Relaxed structures from a DFT study of these cases:
- an O vacancy with added 2 H near the interface of HfO2 on Si(001)
- an O vacancy near the interface of HfO2 on Si(001)

They can include metastable forms and reference structures, such as a clean host or a free molecule. Learned potentials proposed many of the starting structures, and made any amorphous part.

A periodic cell (H6Hf39O89Si104, charge +2), relaxed in r2SCAN:
238
Lattice="10.8885 0 0 0 10.8885 0 -0.3885 -0.5417 31.6355" pbc="T T T"
O 1.207 4.198 0.211
O 1.323 9.381 0.151
Si 7.636 8.384 0.39
Si 0.135 10.488 0.417
Si 5.346 10.702 0.429
Si 2.374 3.077 0.545
Si 10.851 5.199 0.623
Si 7.423 3.187 0.716
Si 5.81 4.987 0.728
Si 2.372 8.232 0.674
Si 1.208 1.327 1.679
Si 9.311 9.483 1.705
Si 6.525 1.34 1.824
Si 9.299 4.025 1.899
Si 3.954 4.111 1.916
Si 1.118 6.756 1.948
Si 6.687 6.803 1.896
Si 3.915 9.498 1.871
Si 8.001 -0.007 3.106
Si 10.709 2.615 3.142
Si 2.544 0.028 3.16
Si 5.276 8.135 3.222
Si 10.621 8.158 3.198
Si 5.209 2.667 3.267
Si 2.571 5.456 3.255
Si 8.055 5.475 3.276
Si 9.345 1.314 4.536
Si 1.181 4.027 4.517
Si 1.154 9.534 4.507
Si 6.657 9.527 4.52
Si 3.868 1.323 4.613
Si 6.627 4.074 4.553
Si 3.903 6.815 4.607
Si 9.379 6.807 4.645
Si 5.285 -0.029 5.909
Si 10.698 -0.025 5.91
Si 2.518 2.705 5.935
Si 8 2.704 5.895
Si 5.271 5.432 5.929
Si 10.757 5.409 5.92
Si 2.518 8.182 5.906
Si 7.983 8.176 5.928
Si 1.16 1.342 7.28
Si 6.637 1.345 7.272
Si 3.903 4.069 7.278
Si 9.368 4.062 7.258
Si 1.206 6.786 7.289
Si 6.633 6.808 7.28
Si 3.909 9.512 7.264
Si 9.349 9.513 7.292
Si 2.552 -0.011 8.61
Si 7.993 -0.012 8.649
Si 5.272 2.711 8.628
Si 10.709 2.713 8.64
Si 8.018 5.443 8.603
Si 10.713 8.145 8.636
Si 5.259 8.154 8.635
Si 2.568 5.429 8.656
Si 3.89 1.354 9.981
Si 9.357 1.354 10.002
Si 1.197 4.059 10.008
Si 6.659 4.092 9.954
Si 3.94 6.782 10.015
Si 9.367 6.777 10.003
Si 1.205 9.512 9.97
Si 6.607 9.522 10.007
Si -0.129 0.006 11.329
Si 8.001 2.748 11.327
Si 7.967 8.124 11.335
Si 2.558 8.151 11.331
Si 5.243 0.025 11.356
Si 2.542 2.686 11.381
Si -0.138 5.43 11.371
Si 5.317 5.41 11.358
Si 9.363 9.518 12.596
Si 6.585 1.457 12.677
Si 3.952 4.035 12.702
Si 9.394 4.053 12.717
Si 1.259 6.776 12.723
Si 3.868 9.539 12.697
Si 1.19 1.337 12.789
Si 6.648 6.759 12.76
Si 8.017 0.078 13.849
Si 5.225 8.174 14.017
Si 10.716 8.166 13.955
Si 2.679 5.402 14.081
Si 8.064 5.381 14.108
Si 2.533 -0.049 14.162
Si -0.151 2.736 14.152
Si 5.249 2.744 14.187
Si 6.672 9.618 15.148
Si 9.259 1.337 15.376
Si 9.518 6.739 15.381
Si 1.299 4.101 15.487
Si 3.954 6.834 15.501
Si 1.111 9.437 15.456
Si 3.948 1.252 15.567
Si 6.689 4.098 15.567
Si 8.109 8.29 16.341
Si 2.037 7.642 16.649
Si 10.278 10.546 16.638
Si 0.393 5.876 16.738
Si 5.561 -0.021 16.785
Si 7.675 2.335 16.829
Si 2.376 2.458 16.835
Si 5.809 5.985 16.754
H 1.235 1.46 16.982
O 6.858 7.361 17.079
O 9.113 9.407 17.182
O 6.591 1.165 17.335
H 8.329 2.884 18.045
O 5.077 9.845 18.012
H 2.28 8.046 18.052
O 10.511 0.267 18.157
O 0.078 5.417 18.258
O 5.588 5.857 18.375
O 2.638 2.626 18.48
Hf 5.947 7.947 19.055
O 7.749 8.754 19.216
Hf 1.055 1.364 19.376
H 4.847 5.412 19.496
Hf 9.178 10.147 19.47
O 1.79 10.315 19.517
O 10.616 2.773 19.741
O 3.933 7.866 19.674
O 8.59 5.975 19.788
Hf 3.742 9.958 19.771
O 8.078 0.928 19.861
O 4.357 1.008 19.947
Hf 10.191 4.774 19.965
O 5.972 2.974 20.064
Hf 3.87 3.081 20.241
O 10.222 8.618 20.288
Hf 6.942 4.837 20.537
O 4.732 5.109 20.469
O 2.432 4.512 20.617
O 6.533 6.977 20.66
O 5.64 9.683 20.699
O 10.601 0.356 20.774
Hf 6.261 0.958 20.757
O 8.593 3.711 20.809
O 2.133 1.919 21.077
Hf 8.382 7.764 21.088
Hf 3.273 6.59 21.217
Hf 9.27 1.903 21.425
Hf 0.886 9.555 21.484
O 8.278 9.832 21.533
O 0.307 5.275 21.588
O 1.556 7.604 21.616
O 3.023 9.981 21.681
O 7.337 1.875 22.22
O 4.157 2.909 22.279
Hf 1.644 3.805 22.362
O 9.091 6.368 22.43
O 4.44 7.571 22.385
O 6.708 4.941 22.502
O -0.184 2.796 22.567
O 5.223 0.46 22.651
Hf 3.181 0.838 22.776
Hf 5.542 9.105 22.846
O 3.155 5.358 22.994
Hf 0.161 6.758 23.041
O 7.34 8.051 23.038
O 10.376 8.734 22.959
O 1.142 -0.19 23.22
O 9.296 0.758 23.378
Hf 5.017 4.365 23.552
Hf 8.694 9.734 23.608
O 2.087 2.265 23.723
Hf 7.798 6.062 24.018
Hf 6.783 1.418 24.112
Hf 0.245 1.474 24.128
O 0.896 5.031 24.079
O 6.799 10.295 24.229
O 1.693 7.678 24.382
O 3.283 -0.298 24.512
O 6.237 3.258 24.614
O 5.71 6.008 24.588
O 9.932 6.66 24.834
O 4.948 8.649 24.817
Hf 2.635 5.955 25.018
O 3.71 4.152 25.243
O 8.524 4.491 25.167
Hf 1.624 9.542 25.3
O 5.088 1.32 25.563
O 0.267 2.869 25.568
O 8.931 9.637 25.636
O 8.022 1.461 25.732
O 7.628 7.175 25.734
O 0.71 0.38 25.813
Hf 10.489 4.806 25.789
Hf 4.665 10.301 26.014
Hf 5.662 7.3 26.16
O 3.647 6.853 26.528
Hf 4.337 2.874 26.648
O 1.389 5.656 26.569
Hf 9.407 7.81 26.552
Hf 7.691 3.302 26.739
O 0.359 8.667 26.767
O 2.981 9.535 26.849
O 5.841 4.21 26.95
O 6.234 9.288 27.025
Hf 7.991 -0.122 27.257
O 9.673 3.38 27.304
Hf 0.415 1.833 27.4
O 2.441 2.71 27.453
O 9.825 5.998 27.475
O 9.777 0.501 27.883
O 6.965 1.707 27.898
O 4.411 0.431 27.972
O 6.154 6.784 28.119
Hf 2.277 6.692 28.164
O 8.846 8.909 28.187
O 1.379 0.243 28.583
O 7.773 4.327 28.699
O 3.606 5.312 28.741
Hf -0.103 9.738 28.732
O 4.721 2.977 28.837
Hf 5.822 4.935 28.904
Hf 3.096 9.979 28.924
Hf 9.947 4.634 29.002
O 0.409 3.012 29.095
O 1.633 8.505 29.053
O 6.941 -0.384 29.196
Hf 2.374 3.678 29.245
O 1.101 5.414 29.185
O 4.411 8.512 29.188
Hf 6.407 8.532 29.218
Hf 5.645 1.198 29.332
O 7.511 7.375 30.492
O 10.158 10.239 30.532
O 4.388 -0.041 30.642
O 2.724 2.398 30.732
O 5.36 4.915 30.813
H 7.209 2.31 30.851
O 9.712 5.117 30.902
H 2.632 7.02 31.144
O 6.081 9.023 31.539

A periodic cell (H6Hf39O89Si104, charge +2), relaxed in r2SCAN:
238
Lattice="10.8885 0 0 0 10.8885 0 -0.3885 -0.5417 31.6355" pbc="T T T"
O 1.19 4.137 0.238
O 1.308 9.339 0.16
Si 7.618 8.358 0.367
Si 0.142 10.471 0.415
Si 5.331 10.679 0.44
Si 2.405 3.063 0.513
Si 10.87 5.173 0.648
Si 7.425 3.156 0.718
Si 5.812 4.955 0.721
Si 2.368 8.203 0.682
Si 1.234 1.303 1.664
Si 9.304 9.454 1.684
Si 6.522 1.31 1.829
Si 9.297 3.998 1.899
Si 3.961 4.084 1.919
Si 6.686 6.773 1.885
Si 3.908 9.469 1.883
Si 1.132 6.724 1.972
Si 7.997 -0.047 3.104
Si 10.718 2.581 3.129
Si 2.538 -0.003 3.167
Si 5.273 8.097 3.223
Si 10.61 8.127 3.193
Si 5.203 2.632 3.271
Si 2.578 5.417 3.271
Si 8.047 5.443 3.274
Si 9.348 1.278 4.527
Si 1.179 3.988 4.523
Si 1.144 9.499 4.508
Si 6.653 9.487 4.525
Si 3.863 1.288 4.62
Si 6.623 4.037 4.554
Si 3.907 6.777 4.618
Si 9.371 6.772 4.645
Si 5.277 -0.07 5.913
Si 10.69 -0.064 5.913
Si 2.511 2.663 5.945
Si 7.996 2.663 5.89
Si 5.269 5.388 5.94
Si 10.747 5.369 5.92
Si 2.509 8.144 5.907
Si 7.974 8.132 5.939
Si 1.151 1.297 7.289
Si 6.633 1.304 7.272
Si 3.898 4.024 7.288
Si 9.358 4.019 7.26
Si 1.197 6.745 7.291
Si 6.624 6.76 7.295
Si 3.897 9.472 7.269
Si 9.344 9.471 7.299
Si 2.538 -0.06 8.623
Si 5.264 2.658 8.639
Si 10.696 2.668 8.645
Si 8.008 5.388 8.617
Si 5.241 8.108 8.643
Si 10.705 8.099 8.645
Si 7.981 -0.057 8.652
Si 2.559 5.387 8.657
Si 3.882 1.296 9.995
Si 9.344 1.307 10.008
Si 1.189 4.015 10.004
Si 6.645 4.035 9.973
Si 3.916 6.743 10.028
Si 9.356 6.728 10.011
Si 1.194 9.463 9.991
Si 6.596 9.473 10.006
Si 10.736 -0.046 11.341
Si 7.984 2.681 11.349
Si 7.95 8.077 11.339
Si 5.227 -0.05 11.372
Si 2.527 2.638 11.378
Si -0.14 5.384 11.372
Si 5.298 5.371 11.36
Si 2.536 8.101 11.371
Si 9.342 9.46 12.614
Si 6.571 1.365 12.695
Si 3.926 4 12.692
Si 9.398 4.001 12.704
Si 3.869 9.466 12.746
Si 1.18 1.283 12.785
Si 1.222 6.73 12.764
Si 6.629 6.718 12.766
Si 7.981 -0.029 13.9
Si 10.668 8.126 14.008
Si -0.165 2.678 14.143
Si 5.226 2.695 14.146
Si 2.653 5.346 14.099
Si 8.073 5.349 14.07
Si 5.214 8.084 14.095
Si 2.52 -0.093 14.169
Si 6.641 9.527 15.26
Si 9.251 1.273 15.361
Si 9.435 6.703 15.438
Si 3.912 1.259 15.545
Si 6.702 4.045 15.464
Si 1.255 4.058 15.484
Si 1.105 9.399 15.476
Si 3.913 6.737 15.579
Si 8.043 8.208 16.539
Si 0.343 5.834 16.729
Si 1.99 7.588 16.678
Si 10.279 10.515 16.652
Si 5.513 0.021 16.766
Si 7.683 2.318 16.78
Si 2.364 2.466 16.847
Si 5.788 5.815 16.764
H 1.245 1.446 17.012
O 9.154 9.352 17.201
O 6.564 1.191 17.304
O 6.704 7.193 17.293
H 8.316 2.894 17.994
O 4.996 9.942 18.013
O 10.486 0.303 18.146
H 2.2 7.968 18.092
O 0.03 5.392 18.248
H 5.702 4.142 18.295
O 5.637 5.115 18.317
O 2.637 2.673 18.477
Hf 5.909 8.208 19.146
O 7.769 8.819 19.159
Hf 1.038 1.432 19.371
Hf 9.197 10.202 19.494
O 1.737 10.36 19.487
O 3.908 7.923 19.622
O 10.579 2.806 19.721
O 8.58 6.036 19.82
Hf 3.657 10.05 19.775
O 8.049 0.955 19.856
O 4.304 1.067 19.981
O 5.941 3.012 19.981
Hf 10.153 4.806 19.975
Hf 3.863 3.192 20.288
O 10.209 8.638 20.304
O 2.457 4.632 20.549
Hf 6.882 4.884 20.557
O 6.489 7.006 20.559
O 5.645 9.735 20.632
O 8.549 3.732 20.741
O 10.587 0.4 20.78
Hf 6.229 1.015 20.753
O 2.072 2.008 21.058
O 4.828 5.032 21.064
Hf 8.381 7.778 21.081
Hf 3.316 6.594 21.159
Hf 9.242 1.953 21.415
Hf 0.866 9.579 21.51
O 8.276 9.853 21.513
O 0.304 5.294 21.581
O 1.569 7.642 21.598
O 2.994 10.029 21.675
O 7.309 1.931 22.203
O 4.022 2.899 22.296
O 4.454 7.622 22.349
Hf 1.636 3.851 22.355
O 9.135 6.459 22.44
O 5.201 0.487 22.615
O -0.216 2.848 22.556
O 6.915 4.945 22.551
Hf 3.157 0.899 22.783
Hf 5.521 9.154 22.883
O 3.034 5.467 22.971
Hf 0.199 6.803 23.027
O 7.321 8.091 23.013
O 10.392 8.793 22.98
O 1.143 -0.132 23.226
Hf 4.993 4.568 23.283
O 9.261 0.801 23.369
Hf 8.672 9.77 23.601
O 2.039 2.318 23.729
Hf 7.854 6.075 24.043
Hf 0.206 1.526 24.124
Hf 6.791 1.5 24.133
O 0.868 5.071 24.092
O 6.794 10.365 24.203
O 5.912 3.237 24.431
O 1.686 7.756 24.366
O 3.312 -0.224 24.522
O 5.755 6.049 24.531
O 9.943 6.693 24.843
O 4.959 8.676 24.811
Hf 2.616 6.028 25.015
O 3.689 4.297 25.126
O 8.52 4.497 25.231
Hf 1.627 9.606 25.288
O 0.24 2.915 25.559
O 8.905 9.685 25.635
O 5.194 1.302 25.668
O 7.656 7.216 25.743
O 0.725 0.445 25.802
O 8.019 1.558 25.753
Hf 10.515 4.863 25.806
Hf 4.669 10.31 26.047
Hf 5.691 7.301 26.134
Hf 4.433 3.022 26.418
O 3.675 6.908 26.508
O 1.413 5.724 26.595
Hf 9.429 7.855 26.555
O 0.354 8.755 26.737
O 2.965 9.56 26.849
Hf 7.818 3.329 26.894
O 5.969 4.242 26.897
O 6.22 9.264 27.039
Hf 8.023 -0.1 27.289
O 2.541 2.733 27.34
Hf 0.495 1.88 27.383
O 9.792 3.456 27.375
O 9.869 6.064 27.515
O 9.814 0.562 27.867
O 4.452 0.349 28.019
O 7.079 1.717 28.003
O 6.171 6.78 28.098
Hf 2.392 6.758 28.182
O 8.887 8.971 28.184
O 1.417 0.282 28.585
O 4.767 2.985 28.746
O 3.713 5.336 28.68
Hf -0.087 9.783 28.718
O 7.832 4.345 28.761
Hf 5.878 4.931 28.901
Hf 3.087 9.994 28.944
Hf 10.136 4.707 29.039
O 1.607 8.531 29.048
O 0.563 3.048 29.084
O 6.92 -0.416 29.198
Hf 2.54 3.669 29.155
O 1.235 5.442 29.204
O 4.313 8.409 29.156
Hf 6.323 8.517 29.207
Hf 5.656 1.202 29.319
O 7.459 7.354 30.461
O 10.187 10.257 30.533
O 4.378 -0.079 30.646
O 2.797 2.438 30.714
O 5.351 4.863 30.799
H 7.221 2.278 30.86
O 9.778 5.151 30.924
H 2.633 6.996 31.152
O 6.046 8.988 31.538

A periodic cell (H6Hf39O89Si104, charge +2), relaxed in r2SCAN:
238
Lattice="10.8885 0 0 0 10.8885 0 -0.3885 -0.5417 31.6355" pbc="T T T"
O 1.193 4.149 0.236
O 1.317 9.359 0.155
Si 7.621 8.365 0.372
Si 0.143 10.484 0.414
Si 5.331 10.682 0.443
Si 2.404 3.073 0.519
Si 10.872 5.185 0.646
Si 7.426 3.168 0.718
Si 5.813 4.966 0.724
Si 2.37 8.218 0.683
Si 1.232 1.317 1.667
Si 9.306 9.468 1.684
Si 6.522 1.323 1.826
Si 9.298 4.013 1.899
Si 3.96 4.099 1.92
Si 6.687 6.785 1.889
Si 3.908 9.482 1.889
Si 1.131 6.74 1.968
Si 8 -0.028 3.101
Si 10.72 2.6 3.131
Si 2.539 0.015 3.17
Si 5.277 8.114 3.224
Si 10.614 8.145 3.192
Si 5.206 2.649 3.27
Si 2.58 5.437 3.268
Si 8.05 5.459 3.276
Si 9.348 1.299 4.526
Si 1.181 4.01 4.521
Si 1.145 9.519 4.508
Si 6.656 9.509 4.522
Si 3.866 1.309 4.62
Si 6.624 4.057 4.555
Si 3.907 6.799 4.616
Si 9.374 6.793 4.644
Si 5.283 -0.046 5.911
Si 10.691 -0.04 5.912
Si 2.516 2.69 5.943
Si 8.001 2.686 5.891
Si 5.271 5.413 5.937
Si 10.752 5.394 5.919
Si 2.513 8.167 5.906
Si 7.979 8.158 5.935
Si 1.154 1.326 7.283
Si 6.636 1.33 7.272
Si 9.363 4.046 7.258
Si 3.901 4.055 7.289
Si 1.2 6.772 7.29
Si 6.627 6.789 7.288
Si 3.901 9.498 7.265
Si 9.344 9.498 7.298
Si 2.544 -0.028 8.614
Si 5.272 2.693 8.634
Si 10.703 2.697 8.642
Si 8.012 5.42 8.609
Si 5.248 8.138 8.639
Si 10.708 8.129 8.641
Si 7.986 -0.027 8.655
Si 2.561 5.418 8.662
Si 3.883 1.338 9.982
Si 9.352 1.34 10.007
Si 1.188 4.046 10.009
Si 6.658 4.069 9.97
Si 3.926 6.775 10.026
Si 9.357 6.758 10.005
Si 1.197 9.498 9.98
Si 6.596 9.506 10.008
Si 10.748 -0.01 11.339
Si 8.005 2.724 11.35
Si 7.957 8.109 11.334
Si 5.23 0.007 11.359
Si 2.533 2.671 11.379
Si 5.306 5.397 11.357
Si 10.739 5.412 11.374
Si 2.545 8.146 11.353
Si 9.347 9.5 12.604
Si 6.58 1.421 12.684
Si 3.938 4.024 12.696
Si 9.404 4.033 12.739
Si 1.228 6.768 12.732
Si 3.855 9.541 12.72
Si 1.181 1.326 12.792
Si 6.638 6.744 12.757
Si 7.994 0.03 13.878
Si 5.218 8.16 14.017
Si 10.682 8.155 13.979
Si 2.646 5.382 14.066
Si 8.056 5.368 14.104
Si 2.517 -0.035 14.187
Si -0.14 2.711 14.184
Si 5.242 2.726 14.165
Si 6.649 9.571 15.202
Si 9.238 1.316 15.379
Si 9.477 6.723 15.41
Si 1.312 4.085 15.518
Si 6.682 4.075 15.54
Si 3.911 6.827 15.468
Si 1.092 9.434 15.462
Si 3.934 1.284 15.575
Si 8.057 8.233 16.435
Si 2.012 7.635 16.646
Si 10.247 10.523 16.637
Si 0.376 5.868 16.735
Si 5.754 5.951 16.684
Si 5.528 -0.002 16.777
Si 7.662 2.328 16.831
Si 2.722 2.78 16.942
O 6.777 7.258 17.197
O 9.101 9.375 17.198
O 6.583 1.156 17.337
H 1.702 1.812 17.621
H 8.312 2.886 18.042
H 2.276 8.021 18.048
O 5.011 9.874 17.994
O 10.48 0.275 18.139
O 3.528 3.468 18.179
O 0.051 5.441 18.259
O 5.367 5.663 18.319
H 4.567 5.094 18.357
Hf 5.88 8.051 19.116
O 7.712 8.78 19.189
Hf 0.898 1.303 19.504
Hf 9.13 10.151 19.476
O 1.711 10.265 19.55
O 3.883 7.905 19.649
O 10.576 2.815 19.675
O 8.554 6.002 19.801
Hf 3.679 10.023 19.758
O 8.049 0.943 19.875
O 4.308 1.07 19.893
Hf 10.155 4.802 19.964
O 6.004 2.994 20.081
Hf 3.931 3.21 20.237
O 10.184 8.626 20.288
O 2.468 4.618 20.563
Hf 6.9 4.847 20.596
O 6.49 6.984 20.623
O 5.606 9.692 20.629
O 10.539 0.364 20.809
Hf 6.215 0.988 20.752
O 8.581 3.728 20.804
O 2.109 2.022 20.953
O 4.834 5.024 21.037
Hf 8.367 7.759 21.098
Hf 3.312 6.568 21.174
Hf 9.198 1.936 21.452
Hf 0.881 9.51 21.508
O 8.238 9.832 21.518
O 0.303 5.265 21.577
O 1.557 7.6 21.612
O 3.011 10.014 21.674
O 7.295 1.895 22.228
O 4.027 2.873 22.313
Hf 1.656 3.827 22.334
O 9.112 6.401 22.434
O 4.439 7.592 22.377
O -0.195 2.796 22.528
O 5.201 0.458 22.601
O 6.899 4.889 22.579
Hf 3.174 0.864 22.787
Hf 5.525 9.123 22.859
O 3.038 5.434 22.979
Hf 0.171 6.758 23.033
O 7.328 8.061 23.036
O 10.355 8.743 22.956
O 1.133 -0.177 23.215
Hf 4.978 4.51 23.298
O 9.254 0.78 23.384
Hf 8.664 9.744 23.61
O 2.033 2.28 23.695
Hf 0.21 1.493 24.116
O 0.865 5.039 24.088
Hf 7.841 6.043 24.054
Hf 6.788 1.472 24.158
O 6.782 10.341 24.202
O 1.669 7.728 24.363
O 3.311 -0.241 24.521
O 5.91 3.211 24.477
O 5.747 6.018 24.54
O 9.933 6.661 24.843
O 4.96 8.653 24.808
Hf 2.611 6.005 25.012
O 3.679 4.266 25.133
O 8.52 4.464 25.233
Hf 1.628 9.576 25.293
O 0.244 2.884 25.551
O 8.9 9.656 25.636
O 5.193 1.27 25.674
O 0.731 0.417 25.797
O 8.021 1.53 25.765
Hf 10.515 4.832 25.805
O 7.653 7.181 25.757
Hf 4.671 10.279 26.047
Hf 5.686 7.277 26.132
Hf 4.441 2.998 26.423
O 3.668 6.887 26.505
O 1.409 5.698 26.593
Hf 9.425 7.827 26.562
O 0.352 8.729 26.735
Hf 7.817 3.309 26.902
O 5.969 4.226 26.906
O 2.965 9.535 26.85
O 6.222 9.243 27.042
Hf 8.021 -0.122 27.296
O 2.543 2.707 27.34
Hf 0.499 1.856 27.38
O 9.795 3.431 27.371
O 9.87 6.038 27.515
O 9.816 0.538 27.863
O 4.453 0.327 28.021
O 7.077 1.699 28.007
O 6.167 6.763 28.102
Hf 2.388 6.736 28.181
O 8.89 8.948 28.187
O 1.418 0.261 28.583
O 3.712 5.316 28.677
Hf -0.088 9.763 28.723
O 4.766 2.967 28.752
O 7.835 4.327 28.763
Hf 5.878 4.917 28.905
Hf 3.086 9.975 28.947
Hf 10.137 4.683 29.04
O 1.604 8.51 29.047
O 0.563 3.024 29.082
O 6.922 -0.432 29.2
Hf 2.54 3.649 29.154
O 1.235 5.421 29.202
O 4.311 8.392 29.162
Hf 6.32 8.501 29.21
Hf 5.652 1.183 29.323
O 7.461 7.354 30.467
O 10.184 10.261 30.531
O 4.374 -0.087 30.645
O 2.797 2.434 30.721
O 5.35 4.87 30.801
H 7.219 2.289 30.859
O 9.779 5.153 30.917
H 2.638 7.01 31.154
O 6.045 8.99 31.542

A periodic cell (H6Hf39O89Si104, charge +1, net moment 1 μB), relaxed in r2SCAN:
238
Lattice="10.8885 0 0 0 10.8885 0 -0.3885 -0.5417 31.6355" pbc="T T T"
O 1.261 9.277 0.149
O 1.162 4.089 0.259
Si 7.598 8.322 0.366
Si 0.128 10.441 0.406
Si 5.316 10.657 0.414
Si 2.387 3.026 0.52
Si 7.403 3.128 0.717
Si 5.788 4.925 0.719
Si 10.853 5.14 0.655
Si 2.343 8.163 0.668
Si 1.216 1.262 1.665
Si 9.283 9.422 1.671
Si 6.498 1.278 1.818
Si 3.939 4.05 1.921
Si 9.27 3.967 1.898
Si 6.66 6.739 1.886
Si 3.884 9.44 1.857
Si 1.115 6.688 1.971
Si 10.686 2.539 3.12
Si 7.967 10.802 3.089
Si 2.513 -0.049 3.16
Si 5.236 8.061 3.208
Si 10.582 8.089 3.18
Si 5.176 2.589 3.262
Si 2.549 5.375 3.269
Si 8.013 5.403 3.275
Si 9.313 1.235 4.513
Si 1.143 3.945 4.511
Si 6.587 3.991 4.549
Si 6.619 9.448 4.507
Si 1.113 9.455 4.497
Si 3.835 1.244 4.608
Si 3.873 6.738 4.61
Si 9.341 6.736 4.633
Si 2.473 2.616 5.926
Si 7.958 2.612 5.88
Si 5.223 5.336 5.929
Si 10.709 5.325 5.907
Si 2.469 8.095 5.898
Si 7.937 8.092 5.921
Si 5.243 10.771 5.9
Si 10.65 10.777 5.897
Si 9.316 3.973 7.242
Si 1.112 1.251 7.264
Si 6.593 1.253 7.263
Si 3.846 3.972 7.283
Si 1.154 6.696 7.282
Si 6.585 6.712 7.263
Si 3.86 9.422 7.25
Si 9.303 9.427 7.287
Si 2.493 -0.11 8.593
Si 7.936 -0.109 8.645
Si 5.215 2.601 8.626
Si 10.653 2.617 8.617
Si 7.957 5.342 8.589
Si 5.198 8.043 8.612
Si 10.656 8.047 8.634
Si 2.499 5.33 8.656
Si 6.588 3.998 9.942
Si 3.831 1.229 9.977
Si 9.305 1.267 9.985
Si 1.113 3.96 10.003
Si 3.875 6.683 10.005
Si 9.297 6.674 9.993
Si 1.157 9.414 9.964
Si 6.55 9.394 9.979
Si 5.167 -0.153 11.334
Si 10.694 -0.099 11.308
Si 7.937 2.657 11.304
Si 2.498 8.043 11.334
Si 7.889 8.001 11.333
Si 2.474 2.582 11.35
Si 5.242 5.312 11.352
Si 10.652 5.324 11.376
Si 6.524 1.298 12.576
Si 9.299 9.4 12.568
Si 3.861 3.938 12.677
Si 9.265 3.982 12.743
Si 1.173 6.676 12.708
Si 3.835 9.36 12.748
Si 1.131 1.23 12.753
Si 6.563 6.647 12.781
Si 7.928 -0.062 13.796
Si 5.173 2.55 14.041
Si 10.624 8.057 13.953
Si 2.479 -0.168 14.119
Si 10.655 2.64 14.083
Si 2.572 5.299 14.07
Si 5.173 7.984 14.146
Si 7.913 5.293 14.191
Si 6.633 9.507 15.178
Si 9.191 1.236 15.264
Si 1.159 3.999 15.441
Si 9.387 6.697 15.424
Si 1.084 9.323 15.412
Si 3.877 1.162 15.482
Si 6.485 3.85 15.498
Si 3.86 6.593 15.624
Si 8.12 8.335 16.491
Si 10.348 10.585 16.539
Si 5.51 -0.031 16.722
Si 7.647 2.237 16.738
Si 2.706 2.769 16.671
Si 0.286 5.797 16.694
Si 1.95 7.526 16.656
Si 5.112 5.034 17.019
O 9.199 9.482 17.221
O 6.591 1.079 17.314
O 7.033 7.68 17.508
H 8.334 2.839 17.909
H 6.817 6.222 17.909
O 10.644 0.469 17.974
H 4.189 4.299 17.958
O 4.968 9.936 17.981
H 2.135 7.932 18.07
O -0.014 5.384 18.224
O 2.479 2.473 18.289
O 6.166 5.55 18.288
Hf 5.996 8.29 19.179
Hf 9.319 10.324 19.316
Hf 1.058 1.496 19.435
O 7.777 9.13 19.481
O 1.688 10.373 19.52
O 3.943 7.966 19.598
Hf 3.657 10.097 19.725
O 10.608 2.881 19.777
O 8.143 0.964 19.909
O 8.643 6.197 19.876
O 4.365 1.117 19.968
Hf 10.172 4.9 20.003
O 6.024 3.047 20.08
Hf 3.977 3.219 20.264
O 10.153 8.809 20.321
O 2.516 4.616 20.509
Hf 6.911 4.979 20.503
O 5.525 9.804 20.62
O 8.573 3.823 20.716
O 6.57 7.161 20.687
O 10.554 0.45 20.773
Hf 6.304 0.964 20.811
O 4.865 5.13 20.985
O 2.124 2.031 21.061
Hf 3.372 6.685 21.159
Hf 8.437 7.909 21.194
Hf 9.265 2.046 21.425
Hf 0.885 9.644 21.504
O 0.4 5.347 21.572
O 1.56 7.716 21.594
O 2.975 10.122 21.644
O 7.616 9.992 21.94
O 7.36 1.996 22.229
O 4.065 2.962 22.276
Hf 1.712 3.881 22.324
O 4.495 7.728 22.322
O 9.178 6.413 22.436
O 6.934 5.001 22.523
O -0.168 2.89 22.571
O 5.269 0.536 22.665
Hf 3.223 0.916 22.778
Hf 5.729 9.194 22.828
O 3.089 5.516 22.949
O 10.215 8.805 22.86
Hf 0.205 6.829 23.027
O 7.453 8.024 23.242
O 1.122 -0.169 23.266
Hf 5.051 4.608 23.26
O 9.296 0.816 23.396
O 2.084 2.32 23.704
Hf 8.654 9.824 23.745
Hf 0.252 1.547 24.118
Hf 6.797 1.551 24.138
O 0.911 5.104 24.082
Hf 7.891 6.072 24.054
O 5.989 3.307 24.423
O 1.673 7.795 24.354
O 3.346 -0.203 24.503
O 5.784 6.054 24.535
O 6.702 10.416 24.473
O 5.002 8.646 24.776
O 9.975 6.713 24.856
Hf 2.653 6.066 24.99
O 3.704 4.32 25.11
O 8.585 4.479 25.245
Hf 1.687 9.632 25.298
O 5.153 1.391 25.63
O 0.298 2.928 25.563
O 8.89 9.675 25.727
O 0.763 0.463 25.808
O 8.03 1.574 25.775
Hf 10.563 4.867 25.802
O 7.697 7.122 25.849
Hf 4.803 10.329 25.941
Hf 5.719 7.311 26.127
Hf 4.42 3.062 26.431
O 3.706 6.906 26.508
O 1.455 5.743 26.583
Hf 9.455 7.828 26.6
O 0.377 8.778 26.733
O 3.069 9.551 26.803
Hf 7.85 3.331 26.888
O 5.994 4.229 26.92
O 6.243 9.23 27.079
Hf 8.045 -0.106 27.35
Hf 0.519 1.881 27.385
O 2.55 2.745 27.357
O 9.828 3.444 27.38
O 9.929 6.049 27.534
O 9.849 0.557 27.881
O 4.53 0.342 27.971
O 7.129 1.72 28.042
O 6.162 6.76 28.117
Hf 2.43 6.742 28.176
O 8.939 8.955 28.232
O 1.464 0.277 28.569
O 3.741 5.31 28.663
Hf -0.043 9.777 28.718
O 4.779 2.973 28.772
O 7.87 4.347 28.772
Hf 5.911 4.92 28.911
Hf 3.136 9.986 28.852
Hf 10.162 4.683 29.045
O 1.644 8.525 29.025
O 0.584 3.03 29.107
O 6.947 -0.437 29.222
Hf 2.562 3.66 29.176
O 1.269 5.423 29.21
O 4.314 8.379 29.174
Hf 6.316 8.495 29.205
Hf 5.676 1.192 29.309
O 7.44 7.31 30.467
O 10.208 10.272 30.531
O 4.396 -0.092 30.618
O 2.794 2.417 30.733
O 5.327 4.844 30.804
H 7.221 2.257 30.865
O 9.782 5.132 30.929
H 2.609 6.95 31.144
O 6.035 8.958 31.544
